Relaxed structures from a DFT study of a Si vacancy near the interface of SiO2 on the polar faces of 4H-SiC (model 4)

They can include metastable forms and reference structures, such as a clean host or a free molecule. Learned potentials proposed many of the starting structures, and made any amorphous part.

A periodic cell (C92H8O62Si117, charge +2), relaxed in HSE06:
279
Lattice="11.0972 0 0 -0.4268 11.089 0 -0.2095 -0.4619 25.8273" pbc="T T T"
C 10.21 9.216 0.482
C 1.636 0.393 0.725
C 9.738 1.121 0.733
C 6.711 1.917 0.702
C 0.757 3.343 0.725
C 8.884 4.123 0.662
C 7.17 9.957 0.671
C 5.924 4.714 0.823
C 2.943 5.536 0.788
C -0.045 6.297 0.781
C 8.046 7.036 0.819
C 5.056 7.737 0.843
C 2.176 8.571 0.777
C 4.182 10.666 0.771
C 3.766 2.57 0.852
Si 8.935 10.44 1.188
Si 6.323 0.152 1.26
Si 0.351 1.623 1.343
Si 8.448 2.371 1.303
Si 10.587 4.582 1.346
Si 1.686 6.794 1.308
Si 9.773 7.557 1.254
Si 0.77 9.748 1.258
Si 3.345 0.835 1.388
Si 2.478 3.819 1.362
Si 7.631 5.302 1.389
Si 4.644 6.002 1.37
Si 6.755 8.24 1.382
Si 5.447 3.053 1.53
Si 3.83 8.977 1.531
C 6.4 0.105 3.205
C 0.368 1.63 3.235
C 8.497 2.311 3.223
C 10.595 4.621 3.246
C 1.67 6.79 3.221
C 9.821 7.782 3.244
C 0.543 9.667 3.231
C 9.09 10.292 3.196
C 3.327 0.807 3.28
C 2.494 3.815 3.263
C 7.661 5.322 3.28
C 4.658 6.014 3.272
C 6.748 8.255 3.268
C 5.487 3.049 3.366
C 3.753 8.991 3.366
C 10.18 9.244 3.362
Si 9.801 1.06 3.834
Si -0.041 6.37 3.843
Si 7.256 9.94 3.844
Si 1.579 0.35 3.861
Si 6.796 1.821 3.895
Si 3.752 2.561 3.916
Si 0.783 3.362 3.871
Si 8.919 4.057 3.881
Si 5.938 4.805 3.919
Si 2.939 5.539 3.868
Si 8.072 7.089 3.87
Si 5.053 7.741 3.919
Si 2.001 8.491 3.882
Si 4.239 10.714 3.901
C 1.622 0.332 5.75
C 9.764 1.052 5.736
C -0.081 6.334 5.737
C 7.257 9.977 5.743
C 6.79 1.831 5.779
C 3.771 2.568 5.785
C 0.78 3.332 5.753
C 8.912 4.045 5.764
C 5.936 4.805 5.787
C 2.926 5.55 5.751
C 8.09 7.047 5.757
C 5.067 7.761 5.787
C 2.022 8.526 5.763
C 4.239 10.721 5.778
Si 8.059 0.61 6.419
Si 5.077 1.352 6.423
Si 2.06 2.101 6.401
Si 10.19 2.817 6.408
Si 7.208 3.56 6.42
Si 4.211 4.308 6.395
Si 1.221 5.061 6.383
Si 9.334 5.775 6.396
Si 6.345 6.53 6.417
Si 3.347 7.266 6.401
Si 5.511 9.481 6.417
Si 2.519 10.233 6.402
Si -0.052 -0.096 6.459
Si 0.376 7.996 6.465
Si 8.457 8.739 6.461
C -0.058 -0.122 8.304
C 8.057 0.609 8.305
C 5.076 1.348 8.306
C 2.069 2.101 8.275
C 10.184 2.813 8.3
C 7.209 3.563 8.307
C 4.215 4.305 8.266
C 1.217 5.05 8.257
C 9.33 5.778 8.276
C 6.341 6.527 8.289
C 3.355 7.271 8.276
C 0.361 8.014 8.312
C 8.483 8.749 8.307
C 5.51 9.489 8.305
C 2.516 10.232 8.282
Si 1.672 0.383 8.912
Si 3.789 2.584 8.902
Si 0.791 3.333 8.925
Si 8.915 4.054 8.946
Si 5.916 4.791 8.917
Si 2.934 5.53 8.887
Si -0.063 6.258 8.908
Si 8.043 7.001 8.912
Si 5.064 7.765 8.929
Si 2.095 8.509 8.916
Si 10.182 9.253 8.945
Si 9.744 1.101 8.965
Si 6.778 1.845 8.954
Si 7.205 9.991 8.964
Si 4.222 10.715 8.95
C 2.938 5.514 10.743
C 1.665 0.393 10.766
C 6.782 1.844 10.839
C 3.792 2.576 10.762
C 0.792 3.342 10.81
C 8.925 4.063 10.838
C 5.911 4.786 10.789
C -0.052 6.269 10.763
C 8.038 7.013 10.764
C 5.057 7.766 10.812
C 2.084 8.498 10.776
C 10.186 9.259 10.794
C 7.213 9.982 10.848
C 4.216 10.704 10.845
C 9.748 1.09 10.853
Si 9.762 7.51 11.342
Si 3.372 0.883 11.442
Si 0.37 1.61 11.42
Si 5.47 3.06 11.449
Si 2.525 3.787 11.418
Si 7.612 5.285 11.422
Si 4.626 6.026 11.399
Si 1.669 6.748 11.361
Si 6.775 8.252 11.441
Si 0.816 9.758 11.375
Si 6.353 0.123 11.493
Si 8.484 2.347 11.503
Si 10.628 4.582 11.51
Si 3.764 8.977 11.496
Si 8.914 10.448 11.546
C 9.755 7.51 13.148
C 1.705 6.693 13.193
C 0.856 9.807 13.205
C 0.354 1.614 13.267
C 2.644 3.661 13.311
C 7.573 5.273 13.293
C 4.605 6.03 13.26
C 6.783 8.244 13.321
C 6.352 0.123 13.382
C 3.409 1.04 13.35
C 8.468 2.359 13.413
C 5.309 3.011 13.358
C 10.658 4.61 13.497
C 3.738 8.975 13.456
C 8.925 10.413 13.55
C 3.782 2.577 13.772
Si 8.103 7.012 13.826
Si 1.675 0.428 13.874
Si 5.818 4.774 13.893
Si 2.94 5.456 13.876
Si 0.01 6.481 13.936
Si 5.092 7.705 13.933
Si 1.907 8.425 13.928
Si 10.358 9.104 13.944
Si 9.786 1.11 14.009
Si 6.733 1.863 14.016
Si 0.868 3.285 13.964
Si 8.87 4.114 14.023
Si 4.192 10.757 13.977
Si 7.136 9.937 14.072
H 3.765 2.593 14.863
C 0.391 8.013 15.143
O 8.438 6.973 15.429
O 1.501 0.452 15.513
O 5.653 4.896 15.514
O 2.814 5.423 15.5
O 5.368 7.494 15.54
O 10.064 1.215 15.632
O 6.921 1.923 15.638
O 0.889 3.02 15.6
O 8.604 4.35 15.637
O 4.244 10.669 15.612
O 6.75 9.855 15.687
Si 0.475 1.543 16.178
H 0.397 8.07 16.224
Si 8.451 5.74 16.489
Si 5.603 6.198 16.502
Si 5.438 10.208 16.617
Si 2.891 5.485 17.113
Si 6.711 1.847 17.239
O 7.038 6.016 17.284
O 9.779 5.73 17.388
O 1.438 6.092 17.516
O 4.296 6.258 17.458
O 6.247 0.352 17.57
O 5.501 2.853 17.57
O 0.576 1.464 17.761
O 4.852 9.196 17.758
O 3.187 4.104 17.899
O 7.995 2.031 18.218
Si -0.028 6.204 18.216
O -0.358 7.762 18.534
Si 4.459 3.426 18.654
O 10.499 10.385 19.116
Si 0.235 0.877 19.222
Si 4.553 9.621 19.307
O 3.903 -0.271 19.461
O 3.745 2.286 19.5
O 0.041 5.239 19.533
Si -0.028 8.949 19.578
O 5.393 4.303 19.671
O 1.57 8.986 19.73
O 10.107 1.772 19.801
Si 8.491 1.967 19.775
O 5.914 10.017 20.024
O 1.573 0.943 20.131
Si 3.191 0.97 20.196
O 2.247 6.45 20.231
O 4.015 8.355 20.171
O 7.917 3.37 20.394
Si 2.517 8.009 20.596
O 7.953 0.755 20.727
Si 1.073 5.442 20.739
Si 6.437 3.885 20.847
O 8.213 9.256 20.909
O 10.552 8.481 21.043
Si 7.047 10.346 21.075
O 1.785 4.146 21.407
O 5.804 2.602 21.599
O 8.564 6.743 21.731
O 3.641 1.084 21.766
Si 9.134 8.255 21.751
O 6.538 5.131 21.876
O 0.376 6.169 22.011
O 2.134 8.207 22.178
Si 4.567 2.17 22.51
O 6.555 10.067 22.609
Si 7.475 6.103 22.743
O 3.782 3.518 22.946
Si 2.438 4.37 22.886
Si 1.38 7.012 22.981
O 2.596 5.95 23.291
O 6.634 7.375 23.392
O 9.195 8.585 23.358
Si 6.254 8.944 23.729
O 5.194 1.568 23.897
O 8.213 5.185 23.913
O 4.652 9.035 23.996
O 0.971 1.437 24.143
O 7.659 2.546 24.08
O 10.12 3.285 24.117
O 1.491 3.923 24.1
O 0.006 10.068 24.059
O 2.986 -0.32 24.18
O 0.344 7.467 24.151
Si 10.391 8.683 24.437
Si 8.643 3.745 24.582
Si 1.478 0.014 24.679
Si 0.471 2.866 24.695
Si 6.265 2.284 24.866
Si 3.473 9.637 24.898
O 7.051 9.452 25.064
O 2.434 8.366 25.243
O 5.75 3.84 25.256
H 9.536 0.671 25.46
H 2.765 5.081 25.524
H -0.258 5.841 25.511
H 3.632 2.11 25.586
H 7.809 6.56 25.552
H 4.781 7.292 25.578

A periodic cell (C92H8O62Si117, charge +1, net moment 1 μB), relaxed in HSE06:
279
Lattice="11.0972 0 0 -0.4268 11.089 0 -0.2095 -0.4619 25.8273" pbc="T T T"
C 10.21 9.218 0.499
C 1.638 0.395 0.721
C 9.738 1.125 0.723
C 6.71 1.919 0.705
C 0.757 3.34 0.729
C 8.882 4.125 0.663
C 7.175 9.961 0.665
C 5.923 4.716 0.829
C 2.943 5.538 0.795
C -0.046 6.294 0.769
C 8.044 7.035 0.805
C 5.06 7.741 0.849
C 2.175 8.572 0.769
C 4.181 10.666 0.767
C 3.767 2.572 0.857
Si 8.933 10.444 1.222
Si 6.324 0.149 1.26
Si 0.348 1.616 1.347
Si 8.452 2.37 1.304
Si 10.589 4.586 1.348
Si 1.678 6.798 1.31
Si 9.772 7.553 1.285
Si 0.773 9.744 1.287
Si 3.341 0.834 1.389
Si 2.476 3.821 1.368
Si 7.631 5.31 1.39
Si 4.643 6.006 1.375
Si 6.764 8.244 1.384
Si 5.447 3.055 1.535
Si 3.826 8.976 1.531
C 6.395 0.108 3.207
C 0.365 1.621 3.241
C 8.495 2.315 3.225
C 10.596 4.615 3.249
C 1.662 6.796 3.227
C 9.813 7.749 3.218
C 0.576 9.676 3.215
C 9.066 10.316 3.175
C 3.33 0.812 3.284
C 2.491 3.816 3.268
C 7.658 5.322 3.283
C 4.657 6.018 3.277
C 6.759 8.259 3.273
C 5.485 3.053 3.371
C 3.757 8.991 3.368
C 10.18 9.251 3.471
Si 9.788 1.041 3.83
Si -0.063 6.379 3.839
Si 7.274 9.954 3.839
Si 1.581 0.329 3.858
Si 6.796 1.822 3.891
Si 3.75 2.561 3.915
Si 0.778 3.354 3.869
Si 8.918 4.057 3.877
Si 5.939 4.809 3.918
Si 2.931 5.547 3.867
Si 8.098 7.09 3.865
Si 5.061 7.748 3.916
Si 1.992 8.51 3.878
Si 4.24 10.715 3.897
C 9.765 1.049 5.743
C -0.081 6.336 5.745
C 1.62 0.331 5.757
C 6.79 1.831 5.781
C 3.77 2.569 5.788
C 0.779 3.333 5.757
C 8.913 4.044 5.767
C 5.937 4.808 5.791
C 2.925 5.551 5.755
C 8.092 7.05 5.764
C 5.067 7.763 5.791
C 2.02 8.526 5.769
C 7.261 9.977 5.75
C 4.241 10.721 5.781
Si 8.061 0.608 6.417
Si 5.077 1.351 6.419
Si 2.055 2.097 6.398
Si 10.19 2.811 6.404
Si 7.209 3.561 6.416
Si 4.21 4.31 6.392
Si 1.218 5.066 6.381
Si 9.335 5.777 6.394
Si 6.35 6.536 6.414
Si 3.343 7.271 6.398
Si 5.518 9.482 6.414
Si 2.518 10.232 6.401
Si 0.359 8.013 6.463
Si 8.481 8.746 6.459
Si 10.613 10.969 6.456
C -0.057 -0.121 8.311
C 8.057 0.61 8.31
C 5.077 1.348 8.309
C 2.069 2.102 8.279
C 10.184 2.814 8.303
C 7.209 3.563 8.309
C 4.215 4.305 8.268
C 1.218 5.05 8.261
C 9.33 5.778 8.281
C 6.341 6.527 8.293
C 3.356 7.271 8.28
C 0.362 8.013 8.319
C 8.482 8.749 8.314
C 5.51 9.49 8.309
C 2.516 10.232 8.286
Si 1.67 0.383 8.91
Si 3.789 2.584 8.899
Si 0.791 3.334 8.922
Si 8.916 4.055 8.943
Si 5.916 4.792 8.914
Si 2.934 5.53 8.884
Si -0.062 6.26 8.906
Si 8.043 7.003 8.91
Si 5.063 7.765 8.926
Si 2.094 8.508 8.914
Si 10.182 9.253 8.945
Si 4.222 10.715 8.947
Si 9.746 1.1 8.963
Si 6.779 1.845 8.951
Si 7.206 9.989 8.961
C 2.938 5.515 10.745
C 1.666 0.394 10.769
C 6.782 1.845 10.841
C 3.792 2.577 10.764
C 0.792 3.342 10.813
C 8.925 4.063 10.841
C 5.911 4.787 10.791
C -0.052 6.269 10.767
C 8.038 7.013 10.768
C 5.058 7.766 10.814
C 2.085 8.499 10.78
C 10.186 9.259 10.8
C 4.216 10.705 10.848
C 9.748 1.091 10.857
C 7.212 9.983 10.851
Si 9.762 7.51 11.342
Si 3.372 0.883 11.44
Si 0.37 1.61 11.419
Si 5.47 3.06 11.447
Si 2.525 3.788 11.416
Si 7.612 5.285 11.421
Si 4.626 6.027 11.397
Si 1.67 6.749 11.359
Si 6.775 8.252 11.44
Si 0.816 9.758 11.374
Si 6.353 0.123 11.491
Si 8.484 2.347 11.501
Si 10.628 4.582 11.507
Si 3.765 8.977 11.494
Si 8.914 10.449 11.544
C 1.705 6.694 13.194
C 9.755 7.51 13.151
C 0.856 9.808 13.207
C 0.354 1.614 13.269
C 2.644 3.662 13.312
C 7.573 5.274 13.295
C 4.606 6.03 13.261
C 6.783 8.244 13.323
C 6.352 0.124 13.383
C 3.409 1.04 13.351
C 8.468 2.359 13.415
C 5.309 3.011 13.358
C 10.658 4.61 13.5
C 3.739 8.976 13.458
C 8.925 10.414 13.554
C 3.782 2.578 13.773
Si 8.103 7.012 13.825
Si 1.675 0.428 13.873
Si 5.818 4.774 13.891
Si 2.94 5.457 13.874
Si 0.01 6.481 13.935
Si 5.092 7.706 13.932
Si 1.907 8.425 13.927
Si 10.358 9.104 13.944
Si 9.786 1.111 14.008
Si 6.733 1.864 14.013
Si 0.868 3.285 13.964
Si 8.87 4.115 14.022
Si 4.191 10.759 13.975
Si 7.135 9.938 14.071
H 3.765 2.594 14.865
C 0.392 8.013 15.144
O 8.437 6.973 15.431
O 1.502 0.454 15.515
O 5.653 4.895 15.515
O 2.814 5.425 15.5
O 5.367 7.494 15.54
O 10.063 1.215 15.634
O 6.92 1.921 15.637
O 0.89 3.021 15.601
O 8.606 4.351 15.639
O 4.241 10.675 15.612
O 6.746 9.855 15.689
Si 0.475 1.544 16.177
H 0.397 8.069 16.225
Si 8.452 5.741 16.489
Si 5.603 6.197 16.501
Si 5.433 10.21 16.616
Si 2.891 5.485 17.112
Si 6.712 1.845 17.237
O 7.037 6.015 17.284
O 9.778 5.732 17.394
O 1.436 6.088 17.517
O 4.296 6.258 17.458
O 6.243 0.352 17.571
O 5.504 2.854 17.57
O 0.573 1.465 17.761
O 4.841 9.198 17.754
O 3.19 4.103 17.895
O 7.998 2.027 18.213
Si -0.028 6.204 18.222
O -0.355 7.762 18.538
Si 4.46 3.425 18.652
O 10.502 10.382 19.114
Si 0.236 0.874 19.222
Si 4.559 9.615 19.309
O 3.918 -0.271 19.478
O 3.744 2.281 19.489
O 0.041 5.24 19.54
Si -0.025 8.948 19.585
O 5.392 4.303 19.668
O 1.574 8.989 19.729
O 10.104 1.765 19.802
Si 8.487 1.962 19.774
O 5.937 9.989 20.005
O 1.577 0.94 20.127
Si 3.195 0.971 20.202
O 2.244 6.453 20.226
O 4.015 8.351 20.17
O 7.914 3.368 20.386
Si 2.517 8.009 20.6
O 7.938 0.753 20.719
Si 1.073 5.448 20.748
Si 6.437 3.888 20.848
O 8.235 9.27 20.919
O 10.559 8.482 21.049
Si 7.049 10.339 21.075
O 1.785 4.151 21.409
O 5.8 2.607 21.595
O 8.567 6.752 21.729
O 3.64 1.097 21.768
Si 9.144 8.261 21.77
O 6.545 5.14 21.863
O 0.378 6.177 22.015
O 2.135 8.208 22.178
Si 4.568 2.179 22.519
O 6.541 10.062 22.597
Si 7.48 6.107 22.744
O 3.783 3.529 22.943
Si 2.433 4.375 22.895
Si 1.378 7.022 22.996
O 2.594 5.954 23.29
O 6.629 7.376 23.379
O 9.198 8.586 23.371
Si 6.242 8.943 23.73
O 5.196 1.575 23.898
O 8.217 5.18 23.9
O 4.639 9.035 23.978
O 0.979 1.44 24.136
O 7.655 2.553 24.078
O 10.12 3.279 24.116
O 1.484 3.925 24.1
O 0 10.071 24.061
O 2.979 -0.328 24.174
O 0.339 7.476 24.153
Si 10.386 8.69 24.47
Si 8.645 3.745 24.589
Si 1.474 0.014 24.687
Si 0.469 2.861 24.703
Si 6.267 2.288 24.876
Si 3.467 9.633 24.897
O 7.034 9.453 25.055
O 2.447 8.348 25.232
O 5.749 3.844 25.258
H 9.538 0.684 25.452
H 2.766 5.083 25.532
H -0.253 5.822 25.501
H 7.792 6.558 25.541
H 3.63 2.114 25.592
H 4.783 7.293 25.584

A periodic cell (C92H8O62Si117, net moment 2 μB), relaxed in HSE06:
279
Lattice="11.0972 0 0 -0.4268 11.089 0 -0.2095 -0.4619 25.8273" pbc="T T T"
C 10.214 9.21 0.544
C 7.136 9.988 0.615
C 9.71 1.159 0.707
C 6.694 1.948 0.702
C 8.876 4.154 0.676
C 1.605 0.377 0.781
C 0.742 3.337 0.759
C 5.923 4.74 0.833
C 2.942 5.545 0.815
C -0.051 6.314 0.843
C 2.161 8.586 0.837
C 4.165 10.682 0.771
C 3.751 2.579 0.862
C 8.079 7.071 0.874
C 5.077 7.762 0.866
Si 8.893 10.46 1.132
Si 6.302 0.182 1.26
Si 8.428 2.403 1.316
Si 3.32 0.842 1.412
Si 0.309 1.603 1.385
Si 2.464 3.824 1.388
Si 10.584 4.592 1.381
Si 7.631 5.341 1.414
Si 4.648 6.028 1.389
Si 1.684 6.801 1.356
Si 9.799 7.591 1.423
Si 6.789 8.29 1.404
Si 0.74 9.729 1.404
Si 5.429 3.08 1.538
Si 3.838 8.99 1.551
C 6.332 0.182 3.195
C 8.431 2.39 3.223
C 3.301 0.824 3.296
C 0.259 1.532 3.27
C 2.465 3.803 3.283
C 10.596 4.574 3.268
C 7.655 5.364 3.297
C 4.681 6.057 3.287
C 1.687 6.785 3.26
C 6.858 8.384 3.287
C 5.451 3.098 3.372
C 9.881 7.707 3.358
C 3.815 9.005 3.379
C 0.635 9.625 3.351
Si 1.567 0.317 3.906
Si 9.591 1.052 3.898
Si 6.75 1.876 3.896
Si 3.733 2.569 3.93
Si 0.743 3.299 3.892
Si 8.903 4.089 3.898
Si 5.941 4.838 3.932
Si 2.95 5.542 3.888
Si -0.02 6.303 3.891
Si 8.12 7.121 3.909
Si 5.132 7.8 3.93
Si 2.083 8.486 3.925
Si 7.287 10.169 3.879
Si 4.225 10.741 3.912
C 10.502 8.957 4.051
C 10.248 9.2 5.58
C 1.653 0.362 5.776
C 9.747 1.103 5.779
C 6.784 1.848 5.787
C 3.779 2.577 5.799
C 0.789 3.312 5.77
C 8.915 4.059 5.78
C 5.941 4.811 5.801
C 2.95 5.54 5.769
C -0.034 6.273 5.77
C 8.074 7.031 5.78
C 5.103 7.767 5.798
C 2.101 8.496 5.793
C 7.224 10.009 5.77
C 4.239 10.731 5.79
Si 8.521 8.762 6.34
Si 10.614 10.94 6.343
Si 8.058 0.622 6.439
Si 5.079 1.357 6.426
Si 2.071 2.09 6.407
Si 10.19 2.822 6.413
Si 7.215 3.571 6.423
Si 4.227 4.307 6.401
Si 1.239 5.037 6.388
Si 9.351 5.785 6.397
Si 6.369 6.534 6.42
Si 3.387 7.264 6.403
Si 0.394 7.996 6.392
Si 5.523 9.496 6.413
Si 2.525 10.228 6.403
C 8.508 8.756 8.25
C -0.052 -0.137 8.251
C 8.059 0.617 8.322
C 5.085 1.347 8.316
C 2.081 2.099 8.287
C 10.197 2.819 8.312
C 7.221 3.565 8.317
C 4.232 4.299 8.277
C 1.239 5.039 8.269
C 9.345 5.778 8.284
C 6.354 6.526 8.299
C 3.379 7.261 8.286
C 0.381 8.006 8.283
C 5.517 9.488 8.312
C 2.528 10.228 8.289
Si 1.663 0.373 8.883
Si 9.767 1.089 8.934
Si 3.797 2.58 8.901
Si 0.805 3.33 8.924
Si 8.93 4.058 8.941
Si 5.931 4.794 8.915
Si 2.951 5.524 8.885
Si -0.04 6.266 8.887
Si 8.064 7.022 8.882
Si 5.078 7.763 8.925
Si 2.1 8.497 8.895
Si 10.198 9.247 8.894
Si 7.229 9.979 8.931
Si 4.23 10.71 8.943
Si 6.788 1.846 8.953
C 2.952 5.509 10.749
C 1.67 0.389 10.754
C 9.763 1.086 10.842
C 6.791 1.843 10.844
C 3.803 2.574 10.768
C 0.804 3.338 10.817
C 8.936 4.062 10.842
C 5.923 4.784 10.796
C -0.037 6.266 10.758
C 8.052 7.016 10.752
C 5.071 7.763 10.816
C 2.096 8.492 10.77
C 10.198 9.254 10.77
C 7.226 9.976 10.835
C 4.225 10.701 10.847
Si 9.776 7.51 11.321
Si 3.377 0.877 11.427
Si 0.38 1.603 11.409
Si 5.481 3.057 11.444
Si 2.536 3.784 11.415
Si 7.626 5.288 11.409
Si 4.638 6.024 11.394
Si 1.681 6.746 11.35
Si 6.79 8.25 11.427
Si 0.824 9.752 11.353
Si 6.366 0.115 11.476
Si 8.499 2.341 11.488
Si 10.641 4.581 11.497
Si 3.774 8.972 11.482
Si 8.928 10.441 11.517
C 9.767 7.506 13.136
C 1.716 6.689 13.19
C 0.864 9.802 13.192
C 3.415 1.035 13.343
C 0.363 1.607 13.265
C 2.654 3.656 13.315
C 7.585 5.272 13.29
C 4.616 6.025 13.262
C 6.794 8.239 13.317
C 6.363 0.116 13.373
C 8.479 2.353 13.408
C 5.319 3.006 13.357
C 10.67 4.607 13.498
C 3.748 8.971 13.453
C 8.934 10.407 13.542
C 3.791 2.571 13.771
Si 8.117 7.01 13.812
Si 1.683 0.42 13.861
Si 5.83 4.769 13.884
Si 2.949 5.453 13.869
Si 0.019 6.478 13.924
Si 5.103 7.702 13.923
Si 1.916 8.422 13.916
Si 10.367 9.101 13.928
Si 9.794 1.102 13.995
Si 6.743 1.856 13.999
Si 0.877 3.278 13.959
Si 8.882 4.11 14.011
Si 4.199 10.754 13.959
Si 7.145 9.932 14.059
H 3.775 2.582 14.863
C 0.399 8.011 15.135
O 8.453 6.97 15.422
O 1.509 0.441 15.508
O 5.668 4.888 15.511
O 2.824 5.421 15.5
O 5.377 7.488 15.536
O 10.067 1.201 15.626
O 6.928 1.907 15.629
O 0.894 3.008 15.602
O 8.617 4.344 15.633
O 4.244 10.679 15.599
O 6.748 9.849 15.681
Si 0.478 1.527 16.167
H 0.403 8.068 16.216
Si 8.466 5.737 16.476
Si 5.617 6.191 16.491
Si 5.43 10.202 16.601
Si 2.905 5.481 17.107
Si 6.717 1.829 17.223
O 7.053 6.013 17.277
O 9.792 5.728 17.386
O 1.453 6.088 17.523
O 4.314 6.247 17.457
O 6.243 0.339 17.565
O 5.513 2.842 17.563
O 4.815 9.189 17.731
O 0.566 1.436 17.756
O 3.198 4.098 17.895
O 8.005 2.013 18.199
Si -0.016 6.187 18.222
Si 4.469 3.413 18.644
O -0.352 7.735 18.576
O 10.51 10.355 19.13
Si 0.24 0.849 19.219
Si 4.569 9.584 19.297
O 3.949 -0.289 19.508
O 3.752 2.262 19.473
O 0.058 5.204 19.527
Si -0.023 8.924 19.619
O 5.399 4.29 19.663
O 10.099 1.728 19.804
Si 8.483 1.947 19.761
O 1.578 8.965 19.756
O 5.988 9.907 19.939
O 1.589 0.921 20.115
Si 3.208 0.959 20.204
O 2.254 6.421 20.238
O 4.018 8.329 20.171
O 7.928 3.363 20.368
Si 2.525 7.978 20.615
O 7.892 0.749 20.695
Si 1.075 5.415 20.747
Si 6.45 3.876 20.839
O 8.267 9.322 20.995
O 10.559 8.473 21.087
Si 7.026 10.329 21.062
O 1.769 4.115 21.42
O 5.825 2.581 21.572
O 8.534 6.773 21.733
O 3.645 1.102 21.77
Si 9.145 8.267 21.82
O 6.551 5.124 21.858
O 0.365 6.151 22.001
O 2.135 8.164 22.192
Si 4.592 2.18 22.507
O 6.426 10.051 22.546
Si 7.449 6.12 22.749
O 3.829 3.553 22.89
Si 2.44 4.331 22.898
Si 1.361 6.98 23
O 2.563 5.908 23.308
O 6.564 7.382 23.35
O 9.195 8.537 23.429
Si 6.14 8.942 23.696
O 5.211 1.597 23.893
O 8.193 5.219 23.917
O 4.54 9.02 23.955
O 7.665 2.588 24.084
O 10.134 3.365 24.134
O 1.555 3.802 24.113
O 0.008 10.005 24.087
O 2.936 -0.292 24.21
O 0.841 1.38 24.189
O 0.331 7.411 24.167
Si 10.398 8.634 24.52
Si 8.644 3.788 24.611
Si 1.422 -0.013 24.744
Si 0.448 2.844 24.739
Si 6.272 2.32 24.882
Si 3.415 9.649 24.921
O 6.92 9.491 25.003
O 5.752 3.874 25.258
O 2.375 8.39 25.284
H 9.515 0.767 25.436
H 3.61 2.117 25.597
H 2.762 5.088 25.552
H -0.293 5.87 25.577
H 7.914 6.612 25.609
H 4.818 7.32 25.601
